Relaxed crystal structures

GaNbWO6 (P4/nmm), relaxed in r2SCAN:
{"group": "P4/nmm", "origin": 2, "cell": {"a": 5.433, "c": 8.351}, "sites": [["Ga", "2a", 0.75, 0.25, 0], ["Nb", "2c", 0.25, 0.25, 0.2986], ["W", "2c", 0.25, 0.25, 0.763], ["O", "2c", 0.25, 0.25, 0.5111], ["O", "2c", 0.25, 0.25, 0.979], ["O", "8j", 0.0024, 0.0024, 0.7483]]}

GaNbWO6 (P42nm), relaxed in r2SCAN:
{"group": "P4_2nm", "cell": {"a": 4.7, "c": 8.868}, "sites": [["Ga", "2a", 0, 0, 0], ["Nb", "2a", 0, 0, 0.352], ["W", "2a", 0, 0, 0.6546], ["O", "4c", 0.2799, 0.2799, 0.0037], ["O", "4c", 0.298, 0.298, 0.3287], ["O", "4c", 0.2874, 0.2874, 0.6667]]}

GaNbWO6 (Cmmm), relaxed in r2SCAN:
{"group": "Cmmm", "cell": {"a": 6.649, "b": 6.657, "c": 8.862}, "sites": [["Ga", "2a", 0, 0, 0], ["Ga", "2c", 0.5, 0, 0.5], ["W", "4k", 0, 0, 0.3486], ["Nb", "4l", 0, 0.5, 0.1516], ["O", "4g", 0.2781, 0, 0], ["O", "8o", 0.2867, 0, 0.3382], ["O", "4j", 0, 0.2187, 0.5], ["O", "8n", 0, 0.2007, 0.1765]]}

GaNbWO6 (Cmmm), no spin, relaxed in r2SCAN:
{"group": "Cmmm", "cell": {"a": 6.649, "b": 6.657, "c": 8.861}, "sites": [["Ga", "2a", 0, 0, 0], ["Ga", "2c", 0.5, 0, 0.5], ["Nb", "4k", 0, 0, 0.3484], ["W", "4l", 0, 0.5, 0.1514], ["O", "4h", 0.2219, 0, 0.5], ["O", "4i", 0, 0.2813, 0], ["O", "8n", 0, 0.2993, 0.3235], ["O", "8o", 0.2133, 0, 0.1619]]}

GaNbWO6 (Pbcn), relaxed in r2SCAN:
{"group": "Pbcn", "cell": {"a": 4.686, "b": 16.769, "c": 4.952}, "sites": [["W", "4c", 0, 0.0374, 0.25], ["Ga", "4c", 0.5, 0.1164, 0.75], ["Nb", "4c", 0.5, 0.2123, 0.25], ["O", "8d", 0.2647, 0.1248, 0.4062], ["O", "8d", 0.2512, 0.4566, 0.4063], ["O", "8d", 0.2737, 0.7917, 0.4126]]}

GaNbWO6 (P21/c), relaxed in r2SCAN:
{"group": "P2_1/c", "cell": {"a": 5.88, "b": 14.256, "c": 5.555, "beta": 121.96}, "sites": [["W", "4e", 0.209, 0.9997, 0.0017], ["Ga", "4e", 0.2759, 0.3342, 0.0527], ["Nb", "4e", 0.2646, 0.6676, 0.0403], ["O", "4e", 0.1295, 0.0714, 0.2531], ["O", "4e", 0.0936, 0.3985, 0.2212], ["O", "4e", 0.0731, 0.7316, 0.1713], ["O", "4e", 0.4203, 0.2381, 0.3537], ["O", "4e", 0.4038, 0.5648, 0.3037], ["O", "4e", 0.3696, 0.8961, 0.2741]]}

GaNbWO6 (P-1), relaxed in r2SCAN:
{"group": "P-1", "cell": {"a": 12.946, "b": 9.982, "c": 4.635, "alpha": 89.96, "beta": 89.49, "gamma": 103.14}, "sites": [["Ga", "1a", 0, 0, 0], ["Ga", "1g", 0, 0.5, 0.5], ["Ga", "2i", 0.4275, 0.0929, -0.0154], ["Ga", "2i", 0.7912, 0.4724, 0.0097], ["Nb", "2i", 0.895, 0.2367, 0.0208], ["Nb", "2i", 0.665, 0.1774, 0.5302], ["Nb", "2i", 0.5535, 0.3802, 0.0253], ["W", "2i", 0.6759, 0.6807, 0.49], ["W", "2i", 0.8787, 0.7337, 0.4807], ["W", "2i", 0.7811, 0.9308, 0.485], ["O", "2i", 0.777, 0.7809, 0.1857], ["O", "2i", -0.0036, 0.8295, 0.2115], ["O", "2i", 0.2206, 0.8825, 0.2858], ["O", "2i", 0.4426, 0.9364, 0.2202], ["O", "2i", 0.6687, 0.0067, 0.2808], ["O", "2i", 0.8826, 0.0533, 0.2131], ["O", "2i", 0.1015, 0.0995, 0.2781], ["O", "2i", 0.3359, 0.161, 0.2553], ["O", "2i", 0.5549, 0.2206, 0.2493], ["O", "2i", 0.7757, 0.2812, 0.2326], ["O", "2i", -0.0009, 0.3276, 0.2924], ["O", "2i", 0.2232, 0.3854, 0.2551], ["O", "2i", 0.4464, 0.448, 0.2405], ["O", "2i", 0.6672, 0.5084, 0.233], ["O", "2i", 0.8896, 0.5625, 0.2792], ["O", "2i", 0.1061, 0.6029, 0.2102], ["O", "2i", 0.3291, 0.6598, 0.2354], ["O", "2i", 0.5584, 0.7247, 0.2278]]}

GaNbWO6 (P21), relaxed in r2SCAN:
{"group": "P2_1", "cell": {"a": 10.309, "b": 4.645, "c": 12.288, "beta": 96.87}, "sites": [["W", "2a", 0.2118, 0.4873, 0.6475], ["W", "2a", 0.4565, 0.49, 0.7039], ["W", "2a", 0.298, 0.489, 0.8505], ["Ga", "2a", 0.0343, 0.0115, 0.8004], ["Ga", "2a", 0.5562, 0.0238, 0.9206], ["Ga", "2a", 0.3812, 0.011, 0.4902], ["Nb", "2a", 0.7311, -0.0209, 0.7374], ["Nb", "2a", 0.1469, -0.0304, 0.0374], ["Nb", "2a", 0.0874, -0.0007, 0.415], ["O", "2a", 0.3232, 0.1888, 0.7342], ["O", "2a", 0.5941, 0.2218, 0.7877], ["O", "2a", 0.8798, 0.2411, 0.8376], ["O", "2a", 0.1617, 0.2252, 0.8984], ["O", "2a", 0.427, 0.28, 0.9558], ["O", "2a", 0.7146, 0.2299, 0.0044], ["O", "2a", 0.9881, 0.2877, 0.0621], ["O", "2a", 0.2614, 0.2614, 0.1296], ["O", "2a", 0.5484, 0.2451, 0.169], ["O", "2a", 0.8321, 0.2434, 0.2338], ["O", "2a", 0.1021, 0.2821, 0.2956], ["O", "2a", 0.3836, 0.2247, 0.3468], ["O", "2a", 0.6528, 0.2409, 0.3995], ["O", "2a", 0.9334, 0.2079, 0.4595], ["O", "2a", 0.2168, 0.2133, 0.5158], ["O", "2a", 0.494, 0.2724, 0.5708], ["O", "2a", 0.7679, 0.2669, 0.622], ["O", "2a", 0.0475, 0.2668, 0.6749]]}

GaNbWO6 (P-421m), relaxed in r2SCAN:
{"group": "P-42_1m", "cell": {"a": 4.702, "c": 8.871}, "sites": [["Ga", "2c", 0, 0.5, 0.2527], ["Nb", "2c", 0, 0.5, 0.598], ["W", "2c", 0, 0.5, 0.9018], ["O", "4e", 0.2798, 0.7798, 0.2445], ["O", "4e", 0.2979, 0.7979, 0.585], ["O", "4e", 0.2854, 0.7854, 0.9254]]}

GaNbWO6 (P21), relaxed in r2SCAN:
{"group": "P2_1", "cell": {"a": 8.543, "b": 4.627, "c": 15.05, "beta": 100.82}, "sites": [["W", "2a", 0.5723, 0.4965, 0.9179], ["W", "2a", 0.8696, 0.5134, 0.9193], ["W", "2a", 0.7702, 0.4921, 0.0693], ["Nb", "2a", 0.0305, 0.5072, 0.2452], ["Nb", "2a", 0.7028, -0.0002, 0.2562], ["Nb", "2a", 0.2307, -0.0068, 0.4119], ["Ga", "2a", 0.3949, 0.4954, 0.2616], ["Ga", "2a", 0.5829, -0.0013, 0.4308], ["Ga", "2a", 0.9014, 0.493, 0.4215], ["O", "2a", 0.7408, 0.2007, 0.9669], ["O", "2a", 0.0672, 0.254, 0.9705], ["O", "2a", 0.419, 0.2365, 0.9719], ["O", "2a", 0.9642, 0.2672, 0.1337], ["O", "2a", 0.3085, 0.2602, 0.1467], ["O", "2a", 0.6395, 0.2236, 0.136], ["O", "2a", 0.1503, 0.7613, 0.1895], ["O", "2a", 0.4963, 0.7653, 0.1941], ["O", "2a", 0.8197, 0.7249, 0.1912], ["O", "2a", 0.2061, 0.2764, 0.3023], ["O", "2a", 0.5494, 0.226, 0.3102], ["O", "2a", 0.8704, 0.2688, 0.3038], ["O", "2a", 0.38, 0.7656, 0.3592], ["O", "2a", 0.7219, 0.7728, 0.3645], ["O", "2a", 0.0407, 0.7278, 0.3572], ["O", "2a", 0.4111, 0.2258, 0.4698], ["O", "2a", 0.7514, 0.2644, 0.4783], ["O", "2a", 0.0745, 0.2158, 0.466]]}

GaNbWO6 (P-1), relaxed in r2SCAN:
{"group": "P-1", "cell": {"a": 4.707, "b": 5.877, "c": 14.455, "alpha": 101.56, "beta": 91.58, "gamma": 90.06}, "sites": [["Ga", "2i", 0.0084, 0.0729, 0.1527], ["Ga", "2i", 0.0199, 0.4137, 0.8297], ["Nb", "2i", 0.0243, 0.7304, 0.4927], ["Nb", "2i", 0.4924, 0.9346, 0.3235], ["W", "2i", 0.488, 0.3813, 0.3194], ["W", "2i", 0.4986, 0.726, 0.9995], ["O", "2i", 0.1918, 0.8658, 0.2288], ["O", "2i", 0.1981, 0.3625, 0.2288], ["O", "2i", 0.2015, 0.6991, 0.906], ["O", "2i", 0.2068, 0.2081, 0.9056], ["O", "2i", 0.2118, 0.0361, 0.5665], ["O", "2i", 0.2388, 0.5259, 0.5748], ["O", "2i", 0.2767, 0.871, 0.7473], ["O", "2i", 0.2744, 0.2088, 0.4007], ["O", "2i", 0.2856, 0.5357, 0.0736], ["O", "2i", 0.2899, 0.6829, 0.3923], ["O", "2i", 0.3081, 0.377, 0.7368], ["O", "2i", 0.3113, 0.0313, 0.0621]]}
